Relaxed surfaces of PrCuGa3 (I4mm)

Miller indices refer to the conventional cell with roughly a = 4.2 Å, c = 10.5 Å. A slab's termination, or an adsorbate's site, needn't be the most stable one. Unless it was free, the lattice is the bulk crystal's, which may come from another functional.

A (100) slab with Ga8Pr2 beyond the crystal's formula (Cu4Ga20Pr6), relaxed in r2SCAN+rVV10:
30
Lattice="4.211 0 0 0 10.3511 0 0 0 26.0874" pbc="T T F"
Ga 2.105 2.423 7.543
Ga 0 3.843 7.637
Ga 0 6.433 7.638
Ga 2.105 7.853 7.602
Pr 0 10.26 7.81
Ga 2.105 1.022 9.837
Pr 2.105 5.171 9.823
Cu 2.105 8.975 9.848
Ga 0 2.592 9.887
Ga 0 7.734 9.904
Ga 2.105 2.56 12
Cu 0 3.769 12.001
Ga 0 6.147 11.972
Ga 2.105 7.763 11.964
Pr 0 10.348 11.997
Ga 2.105 0.971 14.115
Ga 0 2.588 14.124
Pr 2.105 5.172 14.091
Ga 0 7.736 14.087
Cu 2.105 8.945 14.087
Ga 2.105 2.559 16.183
Cu 0 3.799 16.239
Ga 2.105 7.767 16.201
Ga 0 6.197 16.251
Pr 0 10.347 16.264
Pr 2.105 5.084 18.278
Ga 2.105 1.257 18.45
Ga 0 2.677 18.485
Ga 0 7.599 18.544
Ga 2.105 9.019 18.45

A (100) slab with Ga8Pr2 beyond the crystal's formula (Cu8Ga32Pr10), relaxed in r2SCAN+rVV10:
50
Lattice="8.4219 0 0 0 10.3511 0 0 0 23.9819" pbc="T T F"
Ga 2.163 2.453 7.572
Ga 6.259 2.453 7.572
Ga 0 3.873 7.594
Ga 0 6.461 7.629
Ga 2.147 7.84 7.617
Ga 6.275 7.84 7.617
Ga 4.211 6.323 7.651
Cu 4.211 3.851 7.803
Pr 0 10.227 7.785
Pr 4.211 10.282 7.819
Ga 2.09 1.012 9.824
Ga 6.332 1.012 9.824
Ga 0 2.598 9.83
Ga 4.211 2.586 9.847
Pr 2.109 5.186 9.826
Pr 6.313 5.186 9.826
Ga 0 7.72 9.909
Ga 4.211 7.727 9.888
Cu 2.102 8.957 9.864
Cu 6.32 8.957 9.864
Pr 0 0.018 11.991
Ga 2.11 2.54 11.991
Ga 6.311 2.54 11.991
Cu 0 3.747 11.991
Cu 4.211 3.756 11.991
Ga 0 6.132 11.991
Ga 4.211 6.146 11.991
Ga 2.105 7.769 11.991
Ga 6.317 7.769 11.991
Pr 4.211 10.34 11.991
Ga 4.211 2.586 14.135
Ga 0 7.72 14.073
Ga 4.211 7.727 14.093
Cu 2.102 8.957 14.118
Cu 6.32 8.957 14.118
Ga 2.09 1.012 14.157
Ga 6.332 1.012 14.157
Ga 0 2.598 14.151
Pr 2.109 5.186 14.156
Pr 6.313 5.186 14.156
Cu 4.211 3.851 16.179
Pr 0 10.227 16.197
Pr 4.211 10.282 16.163
Ga 4.211 6.323 16.331
Ga 2.163 2.453 16.41
Ga 6.259 2.453 16.41
Ga 0 3.873 16.388
Ga 0 6.461 16.353
Ga 2.147 7.84 16.364
Ga 6.275 7.84 16.364

A (100) slab with Cu2Ga10 beyond the crystal's formula (Cu5Ga19Pr3), relaxed in r2SCAN+rVV10:
27
Lattice="4.211 0 0 0 10.3511 0 0 0 28.1929" pbc="T T F"
Ga 0 1.438 9.464
Ga 2.105 3.031 9.503
Ga 2.105 10.297 9.636
Ga 0 6.407 9.717
Ga 2.105 7.836 9.746
Cu 0 4.013 9.943
Pr 2.105 5.355 11.947
Ga 0 7.911 11.89
Ga 2.105 1.206 11.964
Ga 0 2.763 12.047
Cu 2.105 9.139 11.977
Pr 0 0.116 14.096
Ga 2.105 2.791 14.096
Cu 0 4.038 14.096
Ga 0 6.408 14.096
Ga 2.105 7.956 14.096
Ga 0 2.763 16.146
Ga 2.105 1.206 16.229
Pr 2.105 5.355 16.246
Cu 2.105 9.139 16.216
Ga 0 7.911 16.303
Cu 0 4.013 18.25
Ga 2.105 7.836 18.447
Ga 0 6.407 18.476
Ga 2.105 10.297 18.556
Ga 0 1.438 18.729
Ga 2.105 3.031 18.69

A (100) slab with Pr2 beyond the crystal's formula (Cu5Ga15Pr7), relaxed in r2SCAN+rVV10:
27
Lattice="4.211 0 0 0 10.3511 0 0 0 28.1929" pbc="T T F"
Pr 0 10.222 8.11
Ga 0 2.64 9.737
Ga 2.105 1.129 9.814
Ga 0 7.672 9.789
Cu 2.105 8.987 9.797
Pr 2.105 5.158 9.96
Cu 0 3.8 11.942
Ga 2.105 7.806 11.941
Pr 0 0.013 12.025
Ga 2.105 2.573 11.979
Ga 0 6.198 11.967
Ga 2.105 1.016 14.096
Ga 0 2.629 14.096
Pr 2.105 5.182 14.096
Ga 0 7.748 14.096
Cu 2.105 8.962 14.096
Pr 0 0.013 16.168
Ga 2.105 2.573 16.214
Ga 0 6.198 16.226
Cu 0 3.8 16.251
Ga 2.105 7.806 16.252
Pr 2.105 5.158 18.233
Ga 2.105 1.129 18.379
Ga 0 7.672 18.403
Cu 2.105 8.987 18.396
Ga 0 2.64 18.456
Pr 0 10.222 20.083
